Relaxed crystal structures

Mn2Fe2AsS (Cmcm), relaxed in r2SCAN:
{"group": "Cmcm", "cell": {"a": 3.629, "b": 27.497, "c": 3.666}, "sites": [["Fe", "4c", 0, 0.0348, 0.25], ["Fe", "4c", 0, 0.4655, 0.25], ["Mn", "4c", 0, 0.6156, 0.25], ["Mn", "4c", 0, 0.8025, 0.25], ["As", "4c", 0, 0.8994, 0.25], ["S", "4c", 0, 0.7036, 0.25]]}

V2Mn3Fe4Si3 (P-3m1), relaxed in r2SCAN:
{"group": "P-3m1", "cell": {"a": 3.94, "c": 9.659}, "sites": [["Mn", "1a", 0, 0, 0], ["Mn", "2c", 0, 0, 0.2515], ["Fe", "2d", "1/3", "2/3", 0.0865], ["Fe", "2d", "1/3", "2/3", 0.5816], ["V", "2d", "1/3", "2/3", 0.3305], ["Si", "2d", "1/3", "2/3", 0.8361], ["Si", "1b", 0, 0, 0.5]]}

V2Mn3Fe4AlSi2 (P-3m1), relaxed in r2SCAN:
{"group": "P-3m1", "cell": {"a": 3.955, "c": 9.714}, "sites": [["Mn", "1a", 0, 0, 0], ["Mn", "2c", 0, 0, 0.2441], ["Fe", "2d", "1/3", "2/3", 0.0802], ["Fe", "2d", "1/3", "2/3", 0.5865], ["V", "2d", "1/3", "2/3", 0.3303], ["Si", "2d", "1/3", "2/3", 0.8336], ["Al", "1b", 0, 0, 0.5]]}

TiVMn3Fe4Si3 (P3m1), relaxed in r2SCAN:
{"group": "P3m1", "cell": {"a": 3.963, "c": 9.704}, "sites": [["Mn", "1a", 0, 0, 0], ["Mn", "1b", "1/3", "2/3", 0.0801], ["Si", "1c", "2/3", "1/3", 0.1662], ["Mn", "1a", 0, 0, 0.2493], ["V", "1b", "1/3", "2/3", 0.3275], ["Fe", "1c", "2/3", "1/3", 0.4147], ["Si", "1a", 0, 0, 0.498], ["Fe", "1b", "1/3", "2/3", 0.5787], ["Ti", "1c", "2/3", "1/3", 0.6662], ["Fe", "1a", 0, 0, 0.7502], ["Si", "1b", "1/3", "2/3", 0.8324], ["Fe", "1c", "2/3", "1/3", 0.9163]]}

V2Mn3Fe4Si3 (Imm2), relaxed in r2SCAN:
{"group": "Imm2", "cell": {"a": 3.924, "b": 11.786, "c": 5.625}, "sites": [["Mn", "2a", 0, 0, 0], ["Mn", "4d", 0, 0.1665, 0.7533], ["Fe", "2b", 0, 0.5, 0.2493], ["Fe", "2b", 0, 0.5, 0.7548], ["Fe", "4d", 0, 0.1668, 0.2542], ["V", "4d", 0, 0.3328, 0.005], ["Si", "2a", 0, 0, 0.5014], ["Si", "4d", 0, 0.3356, 0.5033]]}

TiV3Mn6Fe8Si6 (P-3m1), relaxed in r2SCAN:
{"group": "P-3m1", "cell": {"a": 3.956, "c": 19.446}, "sites": [["Ti", "1a", 0, 0, 0], ["V", "2d", "1/3", "2/3", 0.1682], ["V", "1b", 0, 0, 0.5], ["Mn", "2d", "1/3", "2/3", 0.6675], ["Mn", "2d", "1/3", "2/3", 0.7926], ["Mn", "2d", "1/3", "2/3", 0.5406], ["Fe", "2d", "1/3", "2/3", 0.0427], ["Fe", "2c", 0, 0, 0.1253], ["Fe", "2d", "1/3", "2/3", 0.2893], ["Fe", "2c", 0, 0, 0.3756], ["Si", "2d", "1/3", "2/3", 0.916], ["Si", "2c", 0, 0, 0.251], ["Si", "2d", "1/3", "2/3", 0.4122]]}

TiV3Mn6Fe8Si6 (Pmmm), relaxed in r2SCAN:
{"group": "Pmmm", "cell": {"a": 3.942, "b": 11.844, "c": 5.601}, "sites": [["Ti", "1a", 0, 0, 0], ["V", "2m", 0, 0.3322, 0], ["V", "1h", 0.5, 0.5, 0.5], ["Mn", "2p", 0.5, 0.168, 0.5], ["Mn", "4v", 0.5, 0.3332, 0.2511], ["Fe", "2s", 0.5, 0, 0.2546], ["Fe", "4u", 0, 0.1681, 0.2494], ["Fe", "2r", 0, 0.5, 0.2503], ["Si", "1c", 0, 0, 0.5], ["Si", "2o", 0.5, 0.1665, 0], ["Si", "2n", 0, 0.3326, 0.5], ["Si", "1f", 0.5, 0.5, 0]]}
